Relaxed structures from a DFT study of Ti(OiPr)4 adsorbed on a free monolayer of MoS2

They can include metastable forms and reference structures, such as a clean host or a free molecule. Learned potentials proposed many of the starting structures, and made any amorphous part.

A slab (C12H28Mo16O4S32Ti), relaxed in r2SCAN+rVV10 with the first atom held:
93
Lattice="12.6927 0 0 -6.3464 10.9922 0 0 0 27" pbc="T T F"
S 1.587 0.916 5
S 4.76 0.916 4.998
S 7.933 0.918 4.997
S 11.106 0.918 4.995
S 0.002 3.661 4.989
S 3.171 3.661 4.991
S 6.343 3.661 4.986
S 9.52 3.661 4.984
S -1.587 6.417 4.988
S 1.587 6.415 4.991
S 4.757 6.416 4.989
S 7.933 6.417 4.986
S -3.173 9.162 4.997
S 0 9.165 4.996
S 3.171 9.164 4.995
S 6.347 9.165 4.994
Mo -1.587 4.581 6.538
Mo 1.586 4.581 6.544
Mo 4.758 4.582 6.541
Mo 7.932 4.58 6.536
Mo -3.174 7.327 6.548
Mo 0.001 7.33 6.546
Mo 3.172 7.33 6.548
Mo 6.345 7.33 6.544
Mo 4.76 10.078 6.549
Mo -0.002 1.833 6.552
Mo 3.173 1.834 6.552
Mo 6.347 1.834 6.552
Mo 9.521 1.835 6.552
Mo -4.76 10.076 6.553
Mo -1.586 10.076 6.554
Mo 1.586 10.079 6.552
S 1.587 0.917 8.107
S 4.76 0.918 8.108
S 7.936 0.919 8.11
S 11.104 0.914 8.107
S -0.003 3.671 8.098
S 3.173 3.669 8.104
S 6.346 3.675 8.094
S 9.519 3.675 8.091
S -1.582 6.407 8.096
S 1.585 6.412 8.103
S 4.76 6.412 8.101
S 7.926 6.405 8.095
S -3.174 9.157 8.108
S 0.001 9.159 8.108
S 3.174 9.162 8.106
S 6.344 9.159 8.107
H -3.217 7.059 10.169
H 0.047 1.917 10.318
H 6.323 1.979 10.284
O 10.92 2.651 10.821
O 7.966 3.006 10.869
C -0.485 2.23 11.229
C 6.763 2.352 11.22
H 0.318 4.231 11.173
H 5.631 4.186 11.169
C -3.105 6.78 11.225
H -0.99 7.2 11.231
O -2.891 5.389 11.274
Ti 9.544 3.629 11.507
H 7.466 6.574 11.539
H 11.549 0.222 11.647
H 7.752 0.482 11.627
H -2.007 8.58 11.682
C 5.798 3.344 11.844
C -1.886 7.498 11.778
H -4.606 8.205 11.842
C 0.277 3.384 11.86
H 4.835 2.869 12.048
C 8.304 7.14 11.951
C 7.055 1.163 12.119
H 1.299 3.086 12.105
C 12.086 1.028 12.15
H 6.137 0.616 12.343
H 0.381 0.662 12.439
H -0.22 3.708 12.778
H 6.205 3.724 12.785
H -1.747 7.254 12.835
H 8.393 6.911 13.016
H 11.535 1.302 13.053
H 7.502 1.5 13.057
O 9.559 3.399 13.289
H -2.51 5.065 14.292
H 7.707 4.955 14.371
C 9.688 4.107 14.508
H -1.156 3.115 15.024
C 8.306 4.379 15.078
H 7.793 3.436 15.277
C 10.553 3.298 15.458
H 10.081 2.334 15.661
H 8.377 4.941 16.011
H -2.009 3.827 16.403

A slab (C12H28Mo16O4S32Ti), relaxed in r2SCAN+rVV10 with the first atom held:
93
Lattice="12.6927 0 0 -6.3464 10.9922 0 0 0 27" pbc="T T F"
S 1.587 0.916 5
S 4.764 0.914 5.004
S 7.936 0.914 5.007
S 11.108 0.915 5.006
S 0.003 3.666 5.006
S 3.174 3.667 5.003
S 6.351 3.665 5.005
S 9.523 3.664 5.007
S -1.582 6.413 5.007
S 1.589 6.413 5.009
S 4.761 6.414 5.006
S 7.936 6.412 5.006
S -3.168 9.16 5.005
S 0.003 9.161 5.01
S 3.177 9.161 5.01
S 6.348 9.161 5.005
Mo 0.002 1.833 6.56
Mo 3.175 1.832 6.555
Mo 6.349 1.832 6.56
Mo 9.522 1.832 6.561
Mo -1.583 4.58 6.562
Mo 1.589 4.579 6.563
Mo 4.763 4.581 6.558
Mo 7.936 4.58 6.563
Mo -3.17 7.329 6.561
Mo 0.002 7.329 6.564
Mo 3.177 7.328 6.564
Mo 6.35 7.328 6.56
Mo -4.756 10.077 6.557
Mo -1.585 10.077 6.564
Mo 1.589 10.077 6.564
Mo 4.764 10.077 6.565
S 1.589 0.917 8.103
S 4.761 0.922 8.115
S 7.935 0.918 8.12
S 11.109 0.92 8.117
S 0.001 3.663 8.12
S 3.18 3.66 8.11
S 6.347 3.663 8.117
S 9.523 3.663 8.118
S -1.585 6.412 8.12
S 1.59 6.413 8.118
S 4.764 6.411 8.119
S 7.936 6.413 8.118
S -3.174 9.159 8.116
S 0.003 9.161 8.119
S 3.176 9.16 8.119
S 6.357 9.159 8.115
H 4.865 9.939 10.284
H -1.606 10.121 10.32
H 1.765 4.617 10.375
O 0.033 0.147 10.886
O 3.026 0.06 10.863
O 1.564 2.671 10.892
H 3.971 3.746 11.1
C 5.282 10.322 11.227
C -2.122 10.415 11.246
H 10.27 1 11.284
C 1.837 3.998 11.282
Ti 1.557 0.948 11.448
H 5.316 1.276 11.385
H -3.072 8.493 11.449
H 6.512 8.576 11.514
C 3.248 4.106 11.834
H -0.214 4.349 11.846
C 10.56 0.16 11.918
C 5.115 0.396 12
C -2.436 9.157 12.038
H 3.493 5.142 12.081
C 5.748 9.138 12.057
H 3.327 10.547 12.12
C 0.784 4.472 12.27
H 4.915 8.467 12.279
H -1.52 8.621 12.295
H -0.278 10.922 12.26
H 0.932 5.526 12.516
H 3.344 3.5 12.74
H 10.94 0.553 12.864
H 4.622 0.722 12.92
H -2.963 9.414 12.96
H 6.178 9.486 13
O 1.603 0.967 13.225
H 0.846 3.887 13.191
C 1.596 1.214 14.612
H -0.376 2.093 14.551
H 2.106 2.174 14.777
H 3.388 0.055 14.956
H 12.339 0.37 14.962
C 0.162 1.322 15.103
H -4.467 10.142 15.153
C 2.364 0.114 15.324
H 0.14 1.574 16.165
H 2.393 0.302 16.399

A slab (C12H28Mo16O4S32Ti), relaxed in r2SCAN+rVV10 with the first atom held:
93
Lattice="12.6927 0 0 -6.3464 10.9922 0 0 0 27" pbc="T T F"
S 1.587 0.916 5
S 4.763 0.914 5.006
S 7.934 0.915 5.009
S 11.106 0.916 5.007
S 0 3.668 5.006
S 3.173 3.667 5.005
S 6.349 3.666 5.008
S 9.52 3.666 5.01
S -1.585 6.415 5.011
S 1.586 6.415 5.012
S 4.759 6.415 5.009
S 7.934 6.413 5.01
S -3.171 9.162 5.009
S 0 9.162 5.013
S 3.174 9.162 5.013
S 6.345 9.161 5.008
Mo 0.001 1.835 6.559
Mo 3.174 1.832 6.556
Mo 6.348 1.833 6.563
Mo 9.521 1.833 6.563
Mo -1.585 4.582 6.564
Mo 1.586 4.58 6.564
Mo 4.761 4.581 6.562
Mo 7.934 4.582 6.566
Mo -3.172 7.33 6.565
Mo 0 7.33 6.568
Mo 3.174 7.329 6.567
Mo 6.347 7.33 6.564
Mo -4.76 10.079 6.561
Mo -1.587 10.079 6.568
Mo 1.587 10.078 6.567
Mo 4.762 10.078 6.567
S 1.587 0.921 8.105
S 4.76 0.923 8.119
S 7.934 0.919 8.123
S 11.109 0.922 8.117
S -0.001 3.664 8.121
S 3.176 3.659 8.111
S 6.345 3.664 8.12
S 9.522 3.664 8.121
S -1.587 6.413 8.123
S 1.587 6.412 8.122
S 4.761 6.412 8.122
S 7.933 6.415 8.121
S -3.178 9.162 8.119
S 0 9.162 8.123
S 3.173 9.161 8.121
S 6.352 9.16 8.119
H 4.776 9.995 10.309
H 1.858 4.567 10.413
H -1.657 10.089 10.354
O 0.069 0.05 10.86
O 3.062 0.178 10.887
O 1.419 2.675 10.987
H 3.964 3.397 11.035
H 10.425 1.22 11.167
C 5.222 10.387 11.234
C 1.901 3.958 11.328
H -3.355 8.567 11.306
C -2.184 10.375 11.276
Ti 1.524 0.936 11.479
H 5.441 1.088 11.594
H 6.229 8.529 11.658
C 3.345 3.877 11.795
C 10.599 0.388 11.851
H -0.044 4.594 12.006
H 3.747 4.874 11.991
C -2.673 9.111 11.963
C 5.111 0.2 12.136
C 5.536 9.216 12.149
H 3.294 10.902 12.067
H -1.836 8.456 12.213
C 0.986 4.583 12.367
H 4.625 8.669 12.403
H -0.356 10.603 12.409
H 1.292 5.61 12.582
H 3.41 3.288 12.715
H 11.009 0.785 12.784
H -3.206 9.365 12.883
H 4.606 0.52 13.052
H 5.999 9.575 13.072
O 1.54 0.881 13.26
H 1.025 4.008 13.295
H -0.313 2.251 14.538
C 1.563 1.186 14.635
H 2.164 2.098 14.763
H 12.234 0.552 15.018
H -3.11 10.867 15.027
C 0.149 1.453 15.121
H -4.698 10.12 15.255
C 2.224 0.046 15.391
H 0.155 1.749 16.172
H 2.272 0.271 16.458

A slab (C12H28Mo16O4S32Ti), relaxed in r2SCAN+rVV10 with the first atom held:
93
Lattice="12.6927 0 0 -6.3464 10.9922 0 0 0 27" pbc="T T F"
S 1.587 0.916 5
S 4.765 0.917 5
S 7.938 0.914 5.008
S 11.108 0.915 5.006
S 0.002 3.665 5.003
S 3.177 3.665 5.002
S 6.349 3.664 5.005
S 9.524 3.663 5.006
S -1.581 6.412 5.007
S 1.591 6.415 5.007
S 4.761 6.413 5.008
S 7.936 6.413 5.005
S -3.17 9.159 5
S 0.008 9.158 5.006
S 3.176 9.159 5.01
S 6.346 9.158 5.004
Mo 0.003 1.832 6.559
Mo 3.176 1.831 6.557
Mo 6.35 1.831 6.56
Mo 9.524 1.831 6.563
Mo -1.582 4.58 6.562
Mo 1.59 4.581 6.557
Mo 4.762 4.579 6.561
Mo 7.937 4.58 6.558
Mo -3.169 7.329 6.56
Mo 0.003 7.328 6.565
Mo 3.176 7.328 6.566
Mo 6.349 7.329 6.562
Mo -4.758 10.075 6.556
Mo -1.582 10.076 6.554
Mo 1.59 10.076 6.566
Mo 4.764 10.076 6.562
S 1.59 0.914 8.103
S 4.761 0.911 8.111
S 7.935 0.917 8.121
S 11.113 0.914 8.118
S 0.009 3.665 8.113
S 3.171 3.662 8.113
S 6.351 3.664 8.114
S 9.522 3.665 8.116
S -1.585 6.412 8.12
S 1.59 6.409 8.119
S 4.764 6.41 8.12
S 7.937 6.412 8.115
S -3.168 9.166 8.107
S -0.001 9.162 8.118
S 3.178 9.161 8.121
S 6.351 9.162 8.118
H 4.764 2.729 10.289
H -1.501 2.876 10.35
H -4.534 8.251 10.416
O 3.12 1.708 10.877
O 0.129 1.801 10.88
O -4.838 10.18 10.953
H -2.359 9.267 11.059
C 4.279 2.428 11.229
H 10.461 0.734 11.346
C -1.023 2.516 11.272
C -4.463 8.871 11.322
H 5.487 0.651 11.39
H 3.215 4.293 11.398
Ti 1.599 0.921 11.472
H 0.064 4.355 11.553
C -3.026 8.85 11.815
C 5.237 1.528 11.991
C 10.699 1.588 11.983
C 3.899 3.685 11.993
H -2.704 7.83 12.037
H 6.229 8.388 11.963
C -0.627 3.72 12.11
H 6.16 2.06 12.23
H 9.771 2.111 12.225
H 4.785 4.283 12.22
C 7.248 8.331 12.349
H -1.506 4.312 12.377
H 7.473 7.29 12.589
H -2.932 9.45 12.726
H 4.775 1.19 12.922
H 11.144 1.217 12.91
H 3.404 3.422 12.931
H -0.134 3.391 13.029
O 1.636 0.945 13.252
H 7.305 8.921 13.268
C 1.709 0.649 14.628
H 6.095 10.734 14.646
H -4.11 10.682 14.733
H 3.506 1.814 14.917
H -0.231 1.454 15.102
C 0.305 0.506 15.19
H 2.001 2.696 15.223
C 2.503 1.733 15.336
H 0.342 0.226 16.245
H 2.59 1.509 16.401

The free adsorbate (C12H28O4Ti), relaxed in r2SCAN+rVV10:
45
C12H28O4Ti
Ti 0.105 -0.424 -0.799
C -1.002 3.195 -0.217
C -0.148 2.608 -1.33
C 1.021 3.508 -1.695
O 0.355 1.354 -0.92
H -1.832 2.527 0.02
H -0.398 3.331 0.682
H -1.411 4.164 -0.511
H -0.775 2.451 -2.219
H 1.655 3.667 -0.821
H 1.623 3.05 -2.48
H 0.667 4.477 -2.049
C -2.861 -2.542 -0.669
C -2.753 -1.271 -1.495
C -3.509 -0.112 -0.865
O -1.393 -0.927 -1.667
H -2.3 -3.35 -1.14
H -2.451 -2.37 0.329
H -3.904 -2.851 -0.57
H -3.157 -1.458 -2.499
H -3.387 0.794 -1.461
H -4.575 -0.337 -0.79
H -3.127 0.075 0.142
C 0.962 -0.934 3.14
C 0.13 -0.071 2.207
C -1.241 0.243 2.782
O -0.024 -0.746 0.973
H 1.114 -0.431 4.097
H 0.454 -1.884 3.321
H 1.937 -1.144 2.7
H 0.661 0.873 2.016
H -1.803 -0.681 2.935
H -1.802 0.883 2.101
H -1.149 0.757 3.741
C 3.042 -2.737 -0.32
C 2.887 -1.498 -1.186
C 3.453 -0.255 -0.514
O 1.521 -1.316 -1.504
H 4.095 -2.926 -0.097
H 2.631 -3.61 -0.828
H 2.504 -2.601 0.621
H 3.413 -1.656 -2.137
H 4.524 -0.363 -0.334
H 3.289 0.627 -1.136
H 2.959 -0.089 0.449
